Relaxed surfaces of Sc3Ag4Zn2 (Cccm)

Miller indices refer to the conventional cell with roughly a = 8.0 Å, b = 13.9 Å, c = 6.0 Å. A slab's termination, or an adsorbate's site, needn't be the most stable one. Unless it was free, the lattice is the bulk crystal's, which may come from another functional.

A (132) slab (40 Ag, 30 Sc and 20 Zn atoms), relaxed in r2SCAN+rVV10:
90
Lattice="9.9416 0 0 -0.0107 13.6464 0 0 0 25.4125" pbc="T T F"
Ag 2.709 2.268 7.568
Ag 7.627 9.031 7.596
Zn 7.764 0.013 7.71
Ag 7.649 4.628 7.71
Ag 2.742 6.925 7.681
Zn 2.685 11.306 7.714
Sc 9.512 2.293 7.932
Sc 4.558 9.187 7.94
Sc 4.48 4.559 7.983
Sc 9.495 6.836 7.971
Sc 9.477 11.368 8.003
Sc 4.495 13.57 7.974
Ag 6.546 2.205 8.186
Ag 6.562 11.447 8.224
Ag 1.559 13.549 8.199
Ag 1.473 4.587 8.251
Zn 6.438 6.83 8.26
Zn 1.601 9.158 8.253
Zn 4.555 6.847 9.826
Ag 9.481 0.096 9.943
Ag 4.473 2.209 9.891
Zn 9.436 4.488 9.889
Ag 9.535 9.094 9.852
Ag 4.486 11.435 9.965
Sc 6.55 9.11 10.248
Sc 6.482 0.016 10.322
Sc 1.566 2.334 10.263
Sc 6.461 4.55 10.298
Sc 1.525 6.813 10.275
Sc 1.492 11.35 10.337
Zn 8.495 2.344 10.695
Ag 3.526 4.627 10.717
Ag 8.494 6.74 10.714
Ag 3.525 9.032 10.704
Ag 8.391 11.393 10.778
Zn 3.426 13.645 10.764
Zn 1.457 0.021 12.246
Ag 6.424 2.278 12.239
Ag 1.341 4.625 12.327
Ag 6.319 6.908 12.299
Ag 1.35 9.023 12.316
Zn 6.329 11.314 12.341
Sc 8.352 0.014 12.71
Sc 3.398 2.306 12.686
Sc 8.297 4.53 12.727
Sc 3.343 6.823 12.702
Sc 8.352 9.114 12.675
Sc 3.333 11.368 12.738
Ag 0.413 2.211 13.086
Zn 5.356 9.168 13.071
Ag 0.393 11.46 13.096
Ag 5.366 13.575 13.114
Ag 5.272 4.559 13.174
Zn 0.297 6.815 13.166
Zn 8.259 6.838 14.649
Ag 3.293 9.09 14.635
Ag 3.201 0.096 14.698
Ag 8.169 2.209 14.695
Zn 3.2 4.492 14.717
Ag 8.159 11.45 14.709
Sc 0.229 0.024 15.138
Sc 5.234 2.287 15.114
Sc 0.188 4.502 15.15
Sc 5.213 6.82 15.09
Sc 0.251 9.132 15.075
Sc 5.135 11.372 15.164
Ag 7.199 9.048 15.447
Zn 2.259 2.349 15.523
Ag 7.222 4.628 15.522
Ag 2.214 6.741 15.469
Ag 2.149 11.389 15.561
Zn 7.13 13.635 15.587
Zn 5.258 0.006 17.152
Ag 0.281 2.25 17.161
Ag 5.149 4.631 17.226
Ag 0.184 6.933 17.213
Ag 5.123 9.036 17.189
Zn 0.142 11.324 17.16
Sc 2.2 0 17.442
Sc 7.216 2.277 17.43
Sc 7.189 6.913 17.439
Sc 2.207 9.115 17.409
Sc 2.184 4.543 17.481
Sc 7.126 11.296 17.473
Ag 4.046 2.209 17.703
Zn 3.931 6.823 17.703
Zn 8.999 9.177 17.698
Ag 8.943 13.558 17.732
Ag 8.986 4.568 17.844
Ag 4.057 11.452 17.817

A (101) slab (40 Ag, 30 Sc and 20 Zn atoms), relaxed in r2SCAN+rVV10:
90
Lattice="9.9469 0 0 0 13.6347 0 0 0 25.4259" pbc="T T F"
Ag 0.779 6.911 7.618
Ag 5.752 13.541 7.618
Ag 0.961 2.259 7.706
Ag 5.934 4.558 7.706
Zn 5.864 9.164 7.713
Zn 0.891 11.288 7.713
Sc 7.657 6.921 7.939
Sc 2.684 13.531 7.939
Sc 7.624 2.201 7.976
Sc 2.65 4.616 7.976
Sc 2.695 9.093 7.982
Sc 7.669 11.359 7.982
Ag 4.7 6.916 8.193
Ag 9.673 13.536 8.193
Ag 4.583 2.274 8.259
Ag 9.557 4.543 8.259
Zn 9.705 9.18 8.293
Zn 4.732 11.272 8.293
Ag 7.602 0.061 9.924
Zn 2.635 2.339 9.9
Zn 7.609 4.478 9.9
Ag 2.628 6.757 9.924
Ag 7.708 9.095 9.897
Ag 2.734 11.357 9.897
Sc 4.677 0.029 10.262
Sc 9.596 2.23 10.305
Sc 4.623 4.587 10.305
Sc 9.651 6.789 10.262
Sc 4.627 9.016 10.333
Sc 9.601 11.436 10.333
Ag 1.67 0.077 10.699
Zn 6.647 2.341 10.722
Zn 1.674 4.476 10.722
Ag 6.643 6.741 10.699
Ag 1.547 9.099 10.766
Ag 6.52 11.353 10.766
Ag 4.571 2.289 12.227
Ag 9.545 4.529 12.227
Zn 9.44 9.152 12.305
Zn 4.466 11.3 12.305
Ag 4.484 6.872 12.361
Ag 9.457 13.58 12.361
Sc 6.48 0 12.713
Sc 1.506 2.251 12.713
Sc 6.48 4.566 12.713
Sc 1.506 6.818 12.713
Sc 6.48 9.067 12.713
Sc 1.506 11.385 12.713
Ag 8.476 6.872 13.065
Zn 3.52 9.152 13.121
Zn 8.494 11.3 13.121
Ag 3.503 13.58 13.065
Ag 8.388 2.289 13.199
Ag 3.415 4.529 13.199
Ag 1.343 0.077 14.727
Zn 6.312 2.341 14.704
Zn 1.339 4.476 14.704
Ag 6.316 6.741 14.727
Ag 1.466 9.099 14.66
Ag 6.44 11.353 14.66
Sc 3.363 2.23 15.121
Sc 8.337 4.587 15.121
Sc 8.332 9.016 15.093
Sc 3.359 11.436 15.093
Sc 8.282 0.029 15.164
Sc 3.309 6.789 15.164
Ag 5.358 0.061 15.502
Zn 0.377 2.339 15.526
Zn 5.351 4.478 15.526
Ag 0.385 6.757 15.502
Ag 5.252 9.095 15.529
Ag 0.278 11.357 15.529
Zn 3.255 9.18 17.133
Zn 8.228 11.272 17.133
Ag 8.377 2.274 17.167
Ag 3.403 4.543 17.167
Ag 8.26 6.916 17.233
Ag 3.286 13.536 17.233
Sc 5.336 2.201 17.449
Sc 0.363 4.616 17.449
Sc 0.317 9.093 17.444
Sc 5.291 11.359 17.444
Sc 5.303 6.921 17.487
Sc 0.329 13.531 17.487
Ag 2.052 2.259 17.72
Ag 7.025 4.558 17.72
Zn 7.095 9.164 17.713
Zn 2.122 11.288 17.713
Ag 2.234 6.911 17.808
Ag 7.207 13.541 17.808

A (001) slab (16 Ag, 12 Sc and 8 Zn atoms), relaxed in r2SCAN+rVV10 with the first 18 atoms held:
36
Lattice="7.881 0 0 3.9405 6.8173 0 0 0 25.5205" pbc="T T F"
Sc 0 0 10.484
Sc 3.94 2.231 10.484
Sc 7.881 4.586 10.484
Ag 2.58 0.065 12.002
Ag 6.656 2.285 12.002
Zn 9.226 2.341 12.002
Zn 2.595 4.476 12.002
Ag 5.166 4.532 12.002
Ag 9.241 6.752 12.002
Sc 0 0 13.519
Sc 3.94 2.231 13.519
Sc 7.881 4.586 13.519
Ag 5.301 0.065 15.036
Zn 6.536 2.341 15.036
Ag 9.106 2.285 15.036
Ag 2.715 4.532 15.036
Zn 5.286 4.476 15.036
Ag 6.521 6.752 15.036
Sc 0 0 7.581
Sc 3.868 2.265 7.591
Sc 7.954 4.553 7.591
Ag 5.295 0.073 8.874
Zn 6.53 2.338 8.882
Ag 9.111 2.273 8.941
Ag 2.71 4.544 8.941
Zn 5.292 4.48 8.882
Ag 6.527 6.745 8.874
Sc 0 0 16.617
Sc 3.953 2.171 16.607
Sc 7.868 4.647 16.607
Zn 9.218 2.341 17.814
Zn 2.604 4.477 17.814
Ag 6.658 2.28 17.911
Ag 5.163 4.538 17.911
Ag 2.569 0.095 18.125
Ag 9.252 6.723 18.125

A (112) slab (32 Ag, 24 Sc and 16 Zn atoms), relaxed in r2SCAN+rVV10 with the first 28 atoms held:
72
Lattice="7.8742 0 0 0.0135 14.935 0 0 0 25.9651" pbc="T T F"
Zn 2.59 14.535 11.125
Ag 1.348 6.943 11.18
Ag 6.509 6.946 11.179
Ag 5.178 14.471 11.153
Sc 3.97 2.219 11.621
Sc 0.04 9.686 11.621
Ag 1.352 12.475 12.041
Zn 2.7 4.926 12.077
Zn 5.174 4.938 12.071
Ag 6.535 12.324 12.108
Sc 7.834 0.178 12.528
Sc 3.904 7.646 12.528
Ag 1.365 2.918 12.97
Ag 6.527 2.921 12.969
Ag 2.709 10.329 12.995
Zn 5.298 10.265 13.024
Sc 7.874 5.549 13.461
Sc 3.944 13.016 13.461
Ag 1.235 8.236 13.926
Zn 6.521 8.3 13.897
Ag 2.565 0.712 13.951
Ag 5.278 0.709 13.952
Sc 3.97 3.452 14.393
Sc 0.04 10.919 14.393
Ag 5.283 6.241 14.813
Zn 1.244 13.639 14.844
Zn 6.644 13.627 14.85
Ag 2.591 6.09 14.88
Ag 2.774 7.87 7.522
Zn 5.372 8.038 7.845
Sc 3.956 10.518 8.026
Sc 0.008 3.042 8.082
Ag 1.237 5.728 8.37
Zn 6.538 5.862 8.528
Ag 5.268 13.187 8.492
Ag 2.548 13.344 8.606
Sc 4.011 0.978 8.903
Sc 0.112 8.377 8.863
Zn 6.664 11.085 9.188
Ag 5.301 3.74 9.329
Zn 1.257 11.184 9.336
Ag 2.59 3.577 9.379
Sc 3.855 6.315 9.697
Sc 7.8 13.768 9.765
Zn 1.356 1.421 10.062
Ag 6.656 1.536 10.129
Ag 2.607 9.148 10.19
Ag 5.315 9.206 10.31
Sc 0.021 4.28 10.716
Sc 3.935 11.834 10.696
Sc 7.848 1.419 15.265
Sc 3.88 8.903 15.261
Zn 1.365 4.034 15.799
Ag 6.64 4.096 15.759
Ag 5.293 11.695 15.821
Ag 2.592 11.711 15.865
Sc 3.926 14.32 16.244
Sc 7.877 6.808 16.338
Ag 6.523 9.426 16.633
Ag 5.161 2.024 16.715
Zn 2.579 2.072 16.686
Ag 1.359 9.441 16.726
Sc 4.024 4.744 17.149
Sc 7.879 12.123 17.099
Ag 6.533 14.709 17.431
Ag 1.351 14.822 17.373
Zn 2.708 7.364 17.472
Zn 5.183 7.394 17.466
Sc 3.968 10.139 17.862
Sc 7.835 2.68 17.952
Ag 1.424 5.214 18.306
Ag 6.548 5.363 18.456
